Relaxed structures: P63/mmc Ta3AlC2(0001) on R-3c AlF3(0001)

9 cells of Ta3AlC2(0001) on 4 of AlF3(0001), with [1-210] along [1-210]; the film is strained by +3.8% and +3.8% in the plane and −3.6% along its normal. The learned potential PET-MAD placed the film on the substrate, for up to three pairs of terminations. DFT then relaxed up to 6 Å on each side of the interface, with the rest of the substrate held and the rest of the film rigid, and the same atoms of each slab alone.

The interface (54 Al, 36 C, 108 F and 54 Ta atoms), relaxed in r2SCAN+rVV10:
252
Lattice="-9.5902 0 0 4.7951 -8.3054 0 0 0 50.4" pbc="T T F"
F -2.363 -6.903 6.572
F -4.76 -2.751 6.572
F 2.723 -6.011 6.781
F 0.325 -1.858 6.781
F 1.335 -8.228 7.169
F -1.063 -4.075 7.169
Al 2.224 -7.052 7.957
Al -0.174 -2.899 7.957
Al -2.379 -6.89 8.182
Al -4.777 -2.737 8.182
F -3.902 -6.656 8.985
F -4.333 -4.217 8.973
F -6.3 -2.504 8.985
F -6.731 -0.065 8.973
F 2.954 -8.279 9.098
F 0.884 -6.622 9.068
F -1.46 -5.789 9.131
F 0.557 -4.127 9.098
F -1.514 -2.469 9.068
F -3.857 -1.637 9.131
F 3.282 -5.855 9.157
F 0.885 -1.702 9.157
Al -4.873 -5.567 10.11
Al 0.04 -5.494 10.136
Al -7.271 -1.414 10.11
Al -2.357 -1.341 10.136
F -3.378 -5.261 11.122
F -5.776 -1.108 11.122
F -5.273 -6.929 11.189
F -0.502 -6.91 11.152
F 1.463 -5.271 11.189
F -5.736 -4.387 11.157
F -0.949 -4.408 11.174
F -7.67 -2.777 11.189
F -2.899 -2.757 11.152
F -0.934 -1.119 11.189
F -3.347 -0.256 11.174
F -8.133 -0.234 11.157
Al -0.01 -8.302 12.199
Al -7.184 -4.154 12.223
Al -2.408 -4.149 12.199
Al -9.582 -0.001 12.223
F -1.441 -8.033 13.254
F 3.354 -8.033 13.254
F -3.839 -7.194 13.254
F 0.956 -7.194 13.254
F -1.913 -5.537 13.254
F 2.882 -5.537 13.254
F -3.839 -3.88 13.254
F 0.956 -3.88 13.254
F -6.236 -3.041 13.254
F -1.441 -3.041 13.254
F -4.311 -1.384 13.254
F 0.484 -1.384 13.254
Al -2.398 -6.921 14.293
Al 2.398 -6.921 14.293
Al -4.795 -2.768 14.293
Al 0 -2.768 14.293
F -0.957 -6.649 15.333
F 3.839 -6.649 15.333
F -3.354 -5.809 15.333
F 1.441 -5.809 15.333
F -5.28 -4.153 15.333
F -0.485 -4.153 15.333
F -3.354 -2.496 15.333
F 1.441 -2.496 15.333
F -5.752 -1.657 15.333
F -0.957 -1.657 15.333
F -7.677 0 15.333
F -2.882 0 15.333
Al -4.795 -5.537 16.373
Al 0 -5.537 16.373
Al -7.193 -1.384 16.373
Al -2.398 -1.384 16.373
F -4.311 -6.921 17.413
F 0.484 -6.921 17.413
F -6.236 -5.264 17.413
F -1.441 -5.264 17.413
F -3.839 -4.425 17.413
F 0.957 -4.425 17.413
F -6.708 -2.768 17.413
F -1.913 -2.768 17.413
F -8.634 -1.112 17.413
F -3.839 -1.112 17.413
F -6.236 -0.273 17.413
F -1.441 -0.273 17.413
Al -2.398 -4.153 18.453
Al 2.398 -4.153 18.453
Al -4.795 0 18.453
Al 0 0 18.453
F -3.354 -8.033 19.493
F 1.441 -8.033 19.493
F -0.957 -7.194 19.493
F 3.839 -7.194 19.493
F -2.882 -5.537 19.493
F 1.913 -5.537 19.493
F -5.752 -3.88 19.493
F -0.957 -3.88 19.493
F -3.354 -3.041 19.493
F 1.441 -3.041 19.493
F -5.28 -1.384 19.493
F -0.485 -1.384 19.493
Al -2.416 -6.918 20.542
Al 2.394 -6.929 20.525
Al -4.793 -2.77 20.543
Al 0.021 -2.765 20.541
F -1.452 -5.773 21.52
F -3.792 -1.644 21.531
F -1.815 -0.011 21.517
F -1.931 -8.295 21.593
F -3.892 -6.661 21.578
F 0.955 -6.643 21.563
F 3.296 -5.841 21.645
F -4.402 -4.166 21.612
F 0.512 -4.149 21.588
F -6.254 -2.501 21.552
F -1.4 -2.5 21.591
F -8.613 -1.673 21.629
Al -0.02 -5.536 22.595
Al -2.338 -1.347 22.58
Al -4.874 -5.583 22.665
Al -7.134 -1.387 22.652
F -0.588 -6.982 23.504
F -5.544 -1.183 23.528
F -3.259 -0.071 23.463
F -3.405 -5.257 23.569
F -1.031 -4.468 23.601
F -2.889 -2.717 23.568
F -7.608 -2.746 23.738
F -0.95 -1.114 23.745
F -5.214 -6.964 23.838
F 1.345 -5.215 23.761
F -5.825 -4.541 23.826
F -8.058 -0.298 23.767
Al 0.134 -8.251 24.538
Al -2.499 -4.157 24.583
Al 2.32 -4.116 24.871
Al -9.508 -0.107 24.869
F 0.505 -6.816 25.606
F -2.242 -5.63 25.649
F -3.914 -3.637 25.567
F -1.439 -3.222 25.619
F -6.012 -0.238 25.629
F -3.561 -0.887 25.656
Ta -5.976 -6.23 27.584
Ta -2.862 -6.225 27.576
Ta 0.502 -6.181 27.569
Ta -7.545 -3.504 27.571
Ta -4.461 -3.521 27.575
Ta -1.114 -3.385 27.634
Ta -6.091 -0.715 27.617
Ta -9.219 -0.628 27.594
Ta -2.751 -0.649 27.598
C 0.369 -8.063 28.602
C -1.196 -5.282 28.609
C -2.822 -2.523 28.613
C -2.802 -8.042 28.718
C -4.4 -5.295 28.739
C 2.02 -5.299 28.748
C -5.994 -2.529 28.741
C 0.417 -2.511 28.721
C 3.586 -8.04 28.756
Ta -4.399 -7.134 30.029
Ta -1.203 -7.116 30.015
Ta 1.995 -7.126 30.014
Ta -5.994 -4.379 30.033
Ta -2.8 -4.354 30.018
Ta 0.403 -4.353 30.049
Ta -7.606 -1.607 30.025
Ta -4.404 -1.603 30.007
Ta -1.208 -1.583 30.049
C -5.999 -6.217 31.323
C -2.799 -6.201 31.309
C 0.397 -6.214 31.324
C -7.592 -3.448 31.317
C -4.396 -3.44 31.311
C -1.206 -3.446 31.321
C -9.198 -0.673 31.322
C -5.995 -0.67 31.31
C -2.804 -0.672 31.324
Ta -2.814 -8.056 32.493
Ta 0.383 -8.056 32.493
Ta 3.58 -8.056 32.493
Ta -4.412 -5.287 32.493
Ta -1.216 -5.287 32.493
Ta 1.981 -5.287 32.493
Ta -6.011 -2.519 32.493
Ta -2.814 -2.519 32.493
Ta 0.383 -2.519 32.493
Al -4.412 -7.135 34.659
Al -1.215 -7.135 34.659
Al 1.982 -7.135 34.659
Al -6.01 -4.366 34.659
Al -2.814 -4.366 34.659
Al 0.383 -4.366 34.659
Al -7.609 -1.598 34.659
Al -4.412 -1.598 34.659
Al -1.215 -1.598 34.659
Ta -2.811 -8.057 36.831
Ta 0.385 -8.057 36.831
Ta 3.582 -8.057 36.831
Ta -4.41 -5.289 36.831
Ta -1.213 -5.289 36.831
Ta 1.984 -5.289 36.831
Ta -6.008 -2.521 36.831
Ta -2.811 -2.521 36.831
Ta 0.385 -2.521 36.831
C -2.812 -6.213 38.001
C 0.385 -6.213 38.001
C 3.582 -6.213 38.001
C -4.41 -3.445 38.001
C -1.213 -3.445 38.001
C 1.984 -3.445 38.001
C -6.008 -0.676 38.001
C -2.812 -0.676 38.001
C 0.385 -0.676 38.001
Ta -4.409 -7.135 39.28
Ta -1.213 -7.135 39.28
Ta 1.984 -7.135 39.28
Ta -6.008 -4.367 39.28
Ta -2.811 -4.367 39.28
Ta 0.386 -4.367 39.28
Ta -7.606 -1.598 39.28
Ta -4.409 -1.598 39.28
Ta -1.213 -1.598 39.28
C -2.812 -8.058 40.564
C 0.385 -8.058 40.564
C 3.582 -8.058 40.564
C -4.41 -5.29 40.564
C -1.213 -5.29 40.564
C 1.983 -5.29 40.564
C -6.009 -2.522 40.564
C -2.812 -2.522 40.564
C 0.385 -2.522 40.564
Ta -2.812 -6.212 41.738
Ta 0.385 -6.212 41.738
Ta 3.581 -6.212 41.738
Ta -4.41 -3.444 41.738
Ta -1.214 -3.444 41.738
Ta 1.983 -3.444 41.738
Ta -6.009 -0.675 41.738
Ta -2.812 -0.675 41.738
Ta 0.385 -0.675 41.738
Al -4.407 -7.133 43.874
Al -1.211 -7.133 43.874
Al 1.986 -7.133 43.874
Al -6.006 -4.364 43.874
Al -2.809 -4.364 43.874
Al 0.388 -4.364 43.874
Al -7.604 -1.596 43.874
Al -4.407 -1.596 43.874
Al -1.211 -1.596 43.874

The strained slab of P63/mmc Ta3AlC2(0001) alone (18 Al, 36 C and 54 Ta atoms), relaxed in r2SCAN+rVV10:
108
Lattice="-9.5902 0 0 4.7951 -8.3054 0 0 0 30.24" pbc="T T F"
Ta -5.905 -6.234 6.997
Ta -2.708 -6.234 6.997
Ta 0.489 -6.234 6.997
Ta -7.503 -3.466 6.997
Ta -4.307 -3.466 6.997
Ta -1.11 -3.466 6.997
Ta -9.102 -0.697 6.997
Ta -5.905 -0.697 6.997
Ta -2.708 -0.697 6.997
C -2.721 -8.073 8.089
C 0.476 -8.073 8.089
C 3.673 -8.073 8.089
C -4.319 -5.304 8.089
C -1.122 -5.304 8.089
C 2.074 -5.304 8.089
C -5.917 -2.536 8.089
C -2.72 -2.536 8.089
C 0.476 -2.536 8.089
Ta -4.319 -7.15 9.413
Ta -1.122 -7.15 9.413
Ta 2.075 -7.15 9.413
Ta -5.917 -4.382 9.413
Ta -2.72 -4.382 9.413
Ta 0.476 -4.381 9.413
Ta -7.515 -1.613 9.413
Ta -4.319 -1.613 9.413
Ta -1.122 -1.613 9.413
C -5.918 -6.227 10.708
C -2.721 -6.227 10.708
C 0.476 -6.227 10.708
C -7.516 -3.458 10.708
C -4.319 -3.458 10.708
C -1.123 -3.458 10.708
C -9.114 -0.69 10.708
C -5.918 -0.69 10.708
C -2.721 -0.69 10.708
Ta -2.734 -8.065 11.873
Ta 0.463 -8.065 11.873
Ta 3.66 -8.065 11.873
Ta -4.332 -5.297 11.873
Ta -1.135 -5.297 11.873
Ta 2.061 -5.297 11.873
Ta -5.931 -2.528 11.873
Ta -2.734 -2.528 11.873
Ta 0.463 -2.528 11.873
Al -4.332 -7.144 14.04
Al -1.135 -7.144 14.04
Al 2.062 -7.144 14.04
Al -5.93 -4.375 14.04
Al -2.733 -4.375 14.04
Al 0.463 -4.375 14.04
Al -7.529 -1.607 14.04
Al -4.332 -1.607 14.04
Al -1.135 -1.607 14.04
Ta -2.731 -8.067 16.212
Ta 0.465 -8.067 16.212
Ta 3.662 -8.067 16.212
Ta -4.33 -5.298 16.212
Ta -1.133 -5.298 16.212
Ta 2.064 -5.298 16.212
Ta -5.928 -2.53 16.212
Ta -2.731 -2.53 16.212
Ta 0.465 -2.53 16.212
C -5.928 -6.222 17.382
C -2.731 -6.222 17.382
C 0.465 -6.222 17.382
C -7.527 -3.454 17.382
C -4.33 -3.454 17.382
C -1.133 -3.454 17.382
C -9.125 -0.685 17.382
C -5.928 -0.685 17.382
C -2.731 -0.685 17.382
Ta -4.329 -7.144 18.66
Ta -1.132 -7.144 18.66
Ta 2.064 -7.144 18.66
Ta -5.927 -4.376 18.66
Ta -2.731 -4.376 18.66
Ta 0.466 -4.376 18.66
Ta -7.526 -1.607 18.66
Ta -4.329 -1.607 18.66
Ta -1.132 -1.607 18.66
C -2.732 -8.068 19.945
C 0.465 -8.068 19.945
C 3.662 -8.068 19.945
C -4.33 -5.299 19.945
C -1.133 -5.299 19.945
C 2.063 -5.299 19.945
C -5.929 -2.531 19.945
C -2.732 -2.531 19.945
C 0.465 -2.531 19.945
Ta -5.929 -6.221 21.119
Ta -2.732 -6.221 21.119
Ta 0.465 -6.221 21.119
Ta -7.527 -3.453 21.119
Ta -4.33 -3.453 21.119
Ta -1.134 -3.453 21.119
Ta -9.125 -0.685 21.119
Ta -5.929 -0.685 21.119
Ta -2.732 -0.685 21.119
Al -4.327 -7.142 23.255
Al -1.131 -7.142 23.255
Al 2.066 -7.142 23.255
Al -5.926 -4.374 23.255
Al -2.729 -4.374 23.255
Al 0.468 -4.374 23.255
Al -7.524 -1.605 23.255
Al -4.327 -1.605 23.255
Al -1.131 -1.605 23.255

The strained slab of P63/mmc Ta3AlC2(0001) alone (18 Al, 36 C and 54 Ta atoms), relaxed in r2SCAN+rVV10:
108
Lattice="-9.5902 0 0 4.7951 -8.3054 0 0 0 30.24" pbc="T T F"
Al -4.647 -7.685 6.889
Al -1.452 -7.684 6.889
Al 1.743 -7.685 6.889
Al -6.247 -4.917 6.889
Al -3.052 -4.921 6.889
Al 0.147 -4.92 6.889
Al -7.845 -2.15 6.888
Al -4.65 -2.15 6.889
Al -1.451 -2.148 6.888
Ta -3.046 -6.766 9.054
Ta 0.15 -6.766 9.054
Ta 3.347 -6.766 9.053
Ta -4.645 -3.998 9.053
Ta -1.448 -3.998 9.052
Ta 1.749 -3.998 9.053
Ta -6.243 -1.229 9.053
Ta -3.046 -1.229 9.052
Ta 0.15 -1.229 9.053
C -4.646 -5.843 10.266
C -1.449 -5.842 10.266
C 1.748 -5.843 10.266
C -6.244 -3.074 10.266
C -3.047 -3.074 10.266
C 0.149 -3.074 10.266
C -7.843 -0.306 10.266
C -4.646 -0.306 10.266
C -1.449 -0.306 10.266
Ta -4.648 -7.687 11.563
Ta -1.451 -7.687 11.563
Ta 1.745 -7.687 11.563
Ta -6.246 -4.919 11.563
Ta -3.05 -4.918 11.563
Ta 0.147 -4.918 11.563
Ta -7.845 -2.15 11.563
Ta -4.648 -2.15 11.563
Ta -1.451 -2.15 11.563
C -3.054 -6.762 12.854
C 0.143 -6.762 12.854
C 3.34 -6.762 12.854
C -4.652 -3.994 12.854
C -1.455 -3.994 12.854
C 1.742 -3.994 12.854
C -6.25 -1.225 12.854
C -3.054 -1.225 12.854
C 0.143 -1.225 12.854
Ta -4.652 -5.839 14.026
Ta -1.455 -5.839 14.026
Ta 1.742 -5.839 14.026
Ta -6.25 -3.07 14.026
Ta -3.054 -3.07 14.026
Ta 0.143 -3.07 14.026
Ta -7.849 -0.302 14.026
Ta -4.652 -0.302 14.026
Ta -1.455 -0.302 14.026
Al -4.653 -7.682 16.191
Al -1.456 -7.682 16.191
Al 1.74 -7.682 16.191
Al -6.251 -4.914 16.191
Al -3.055 -4.914 16.191
Al 0.142 -4.914 16.191
Al -7.85 -2.145 16.191
Al -4.653 -2.145 16.191
Al -1.456 -2.145 16.191
Ta -4.652 -5.84 18.362
Ta -1.455 -5.84 18.362
Ta 1.741 -5.84 18.362
Ta -6.251 -3.072 18.362
Ta -3.054 -3.072 18.362
Ta 0.143 -3.072 18.362
Ta -7.849 -0.303 18.362
Ta -4.652 -0.303 18.362
Ta -1.455 -0.303 18.362
C -3.052 -6.759 19.515
C 0.144 -6.759 19.515
C 3.341 -6.759 19.515
C -4.651 -3.991 19.515
C -1.454 -3.991 19.515
C 1.743 -3.991 19.515
C -6.249 -1.222 19.515
C -3.052 -1.222 19.515
C 0.144 -1.222 19.515
Ta -4.651 -7.679 20.803
Ta -1.454 -7.679 20.803
Ta 1.742 -7.679 20.803
Ta -6.25 -4.911 20.803
Ta -3.053 -4.911 20.803
Ta 0.144 -4.911 20.803
Ta -7.848 -2.143 20.803
Ta -4.651 -2.143 20.803
Ta -1.454 -2.143 20.803
C -4.653 -5.839 22.084
C -1.456 -5.839 22.084
C 1.741 -5.839 22.084
C -6.251 -3.07 22.084
C -3.054 -3.07 22.084
C 0.142 -3.07 22.084
C -7.849 -0.302 22.084
C -4.653 -0.302 22.084
C -1.456 -0.302 22.084
Ta -3.057 -6.765 23.25
Ta 0.14 -6.765 23.25
Ta 3.336 -6.765 23.25
Ta -4.656 -3.997 23.25
Ta -1.459 -3.997 23.25
Ta 1.738 -3.997 23.25
Ta -6.254 -1.228 23.25
Ta -3.057 -1.228 23.25
Ta 0.139 -1.228 23.25

The interface (54 Al, 36 C, 108 F and 54 Ta atoms), relaxed in r2SCAN+rVV10:
252
Lattice="-9.5902 0 0 4.7951 -8.3054 0 0 0 51.2" pbc="T T F"
F 2.425 -6.735 6.52
F 0.027 -2.582 6.52
Al 2.452 -6.866 8.145
Al 0.054 -2.714 8.145
F -4.001 -6.348 8.797
F -6.399 -2.195 8.797
F 3.098 -8.258 8.905
F 0.938 -6.662 8.913
F -6.295 -5.58 8.946
F -1.356 -5.573 8.867
F 0.7 -4.105 8.905
F -1.46 -2.51 8.913
F -8.692 -1.428 8.946
F -3.754 -1.421 8.867
Al -0.079 -5.516 9.943
Al -2.476 -1.363 9.943
Al -4.809 -5.612 10.047
Al -7.207 -1.459 10.047
F -0.512 -6.894 11.018
F 1.435 -5.284 10.992
F -3.366 -5.192 10.98
F -5.726 -4.38 10.977
F -2.909 -2.741 11.018
F -0.963 -1.131 10.992
F -5.763 -1.04 10.98
F -8.123 -0.228 10.977
F -5.352 -6.941 11.054
F -0.906 -4.34 11.058
F -7.749 -2.789 11.054
F -3.304 -0.188 11.058
Al 0.009 -8.269 12.049
Al -2.388 -4.117 12.049
Al 2.387 -4.186 12.058
Al -0.01 -0.033 12.058
F 3.354 -8.067 13.121
F -1.442 -8.03 13.101
F -3.843 -7.209 13.086
F 0.946 -7.163 13.118
F 2.913 -5.56 13.076
F -1.931 -5.532 13.083
F -3.839 -3.878 13.101
F 0.956 -3.914 13.121
F -6.241 -3.057 13.086
F -1.452 -3.01 13.118
F -4.329 -1.379 13.083
F 0.515 -1.407 13.076
Al -2.398 -6.921 14.145
Al 2.398 -6.921 14.145
Al -4.795 -2.768 14.145
Al 0 -2.768 14.145
F -0.957 -6.649 15.185
F 3.839 -6.649 15.185
F -3.354 -5.809 15.185
F 1.441 -5.809 15.185
F -5.28 -4.153 15.185
F -0.485 -4.153 15.185
F -3.354 -2.496 15.185
F 1.441 -2.496 15.185
F -5.752 -1.657 15.185
F -0.957 -1.657 15.185
F -7.677 0 15.185
F -2.882 0 15.185
Al -4.795 -5.537 16.225
Al 0 -5.537 16.225
Al -7.193 -1.384 16.225
Al -2.398 -1.384 16.225
F -4.311 -6.921 17.265
F 0.484 -6.921 17.265
F -6.236 -5.264 17.265
F -1.441 -5.264 17.265
F -3.839 -4.425 17.265
F 0.957 -4.425 17.265
F -6.708 -2.768 17.265
F -1.913 -2.768 17.265
F -8.634 -1.112 17.265
F -3.839 -1.112 17.265
F -6.236 -0.273 17.265
F -1.441 -0.273 17.265
Al -2.398 -4.153 18.305
Al 2.398 -4.153 18.305
Al -4.795 0 18.305
Al 0 0 18.305
F -3.354 -8.033 19.345
F 1.441 -8.033 19.345
F -0.957 -7.194 19.345
F 3.839 -7.194 19.345
F -2.882 -5.537 19.345
F 1.913 -5.537 19.345
F -5.752 -3.88 19.345
F -0.957 -3.88 19.345
F -3.354 -3.041 19.345
F 1.441 -3.041 19.345
F -5.28 -1.384 19.345
F -0.485 -1.384 19.345
Al -2.398 -6.921 20.385
Al 2.398 -6.921 20.385
Al -4.795 -2.768 20.385
Al 0 -2.768 20.385
F 2.865 -8.291 21.439
F 0.933 -6.689 21.431
F -3.821 -6.629 21.43
F -6.247 -5.772 21.399
F -1.456 -5.821 21.45
F -4.281 -4.151 21.417
F 0.438 -4.153 21.449
F -6.23 -2.516 21.43
F -1.468 -2.52 21.415
F 0.961 -1.677 21.433
F -3.84 -1.639 21.421
F -6.675 -0.015 21.404
Al -0.01 -5.564 22.475
Al -4.808 -5.522 22.465
Al -7.174 -1.395 22.464
Al -2.382 -1.387 22.457
F -5.322 -6.959 23.377
F 1.466 -5.26 23.407
F -0.889 -1.142 23.407
F -8.087 -0.22 23.438
F -5.721 -4.346 23.493
F -3.002 -2.772 23.49
F -5.73 -1.117 23.535
F -0.576 -6.954 23.55
F -3.384 -5.267 23.568
F -1.036 -4.575 23.605
F -7.616 -2.761 23.551
F -3.356 -0.359 23.588
Al -4.724 -8.258 24.493
Al -0.005 -8.295 24.544
Al -2.474 -4.076 24.534
Al -7.159 -4.189 24.583
F 3 -5.734 25.295
F -1.406 -2.892 25.344
F 3.296 -8.275 25.421
F 0.813 -4.054 25.39
F 0.994 -7.153 25.453
F 0.674 -1.389 25.457
F -3.999 -7.153 25.553
F -3.237 -4.401 26.024
F -6.502 -3.399 26.003
F -5.385 -0.636 26.018
Al 2.538 -7.006 26.4
Al 0.065 -2.762 26.366
F -3.514 -2.013 27.167
F -0.573 -5.831 27.303
Ta -3.606 -3.861 28.483
Ta -6.785 -3.842 28.472
Ta -5.203 -1.105 28.486
Ta -5.193 -6.676 28.619
Ta -2.061 -6.671 28.619
Ta -8.443 -1.079 28.614
Ta -2.02 -1.104 28.557
Ta 1.205 -6.655 28.679
Ta -0.404 -3.839 28.697
C -0.449 -7.609 29.694
C -5.196 -4.783 29.672
C -2.06 -4.823 29.698
C 1.254 -4.781 29.695
C -3.616 -2.052 29.737
C -6.775 -2.038 29.677
C -3.614 -7.588 29.795
C 2.822 -7.591 29.76
C -0.413 -1.996 29.768
Ta -3.613 -5.726 31.033
Ta 2.8 -5.699 31.016
Ta -5.21 -2.971 30.988
Ta -2.007 -2.978 31.038
Ta 1.225 -2.964 31.014
Ta -6.796 -0.202 31.02
Ta -3.61 -0.198 31.023
Ta -0.419 -5.746 31.051
Ta -0.4 -0.195 31.057
C -2.004 -6.66 32.32
C -5.204 -6.643 32.332
C 1.197 -6.648 32.318
C -6.782 -3.88 32.324
C -3.61 -3.88 32.314
C -0.391 -3.889 32.316
C -8.385 -1.126 32.334
C -5.2 -1.129 32.319
C -2.018 -1.126 32.318
Ta -3.578 -7.587 33.518
Ta -0.382 -7.587 33.518
Ta 2.815 -7.587 33.518
Ta -5.177 -4.819 33.518
Ta -1.98 -4.819 33.518
Ta 1.217 -4.819 33.518
Ta -6.775 -2.05 33.518
Ta -3.578 -2.05 33.518
Ta -0.382 -2.05 33.518
Al -3.577 -5.742 35.685
Al -0.38 -5.742 35.685
Al 2.817 -5.742 35.685
Al -5.175 -2.974 35.685
Al -1.979 -2.974 35.685
Al 1.218 -2.974 35.685
Al -6.774 -0.205 35.685
Al -3.577 -0.205 35.685
Al -0.38 -0.205 35.685
Ta -3.576 -7.586 37.856
Ta -0.379 -7.586 37.856
Ta 2.818 -7.586 37.856
Ta -5.174 -4.817 37.856
Ta -1.977 -4.817 37.856
Ta 1.22 -4.817 37.856
Ta -6.772 -2.049 37.856
Ta -3.576 -2.049 37.856
Ta -0.379 -2.049 37.856
C -5.173 -6.664 39.027
C -1.976 -6.664 39.027
C 1.22 -6.664 39.027
C -6.771 -3.895 39.027
C -3.575 -3.895 39.027
C -0.378 -3.895 39.027
C -8.37 -1.127 39.027
C -5.173 -1.127 39.027
C -1.976 -1.127 39.027
Ta -3.575 -5.74 40.305
Ta -0.378 -5.74 40.305
Ta 2.818 -5.74 40.305
Ta -5.173 -2.972 40.305
Ta -1.977 -2.972 40.305
Ta 1.22 -2.972 40.305
Ta -6.772 -0.203 40.305
Ta -3.575 -0.203 40.305
Ta -0.378 -0.203 40.305
C -3.575 -7.587 41.589
C -0.378 -7.587 41.589
C 2.818 -7.587 41.589
C -5.174 -4.818 41.589
C -1.977 -4.818 41.589
C 1.22 -4.818 41.589
C -6.772 -2.05 41.589
C -3.575 -2.05 41.589
C -0.378 -2.05 41.589
Ta -5.174 -6.664 42.763
Ta -1.977 -6.664 42.763
Ta 1.22 -6.664 42.763
Ta -6.772 -3.895 42.763
Ta -3.576 -3.895 42.763
Ta -0.379 -3.895 42.763
Ta -8.371 -1.127 42.763
Ta -5.174 -1.127 42.763
Ta -1.977 -1.127 42.763
Al -3.576 -5.737 44.9
Al -0.379 -5.737 44.9
Al 2.817 -5.737 44.9
Al -5.175 -2.969 44.9
Al -1.978 -2.969 44.9
Al 1.219 -2.969 44.9
Al -6.773 -0.2 44.9
Al -3.576 -0.2 44.9
Al -0.379 -0.2 44.9
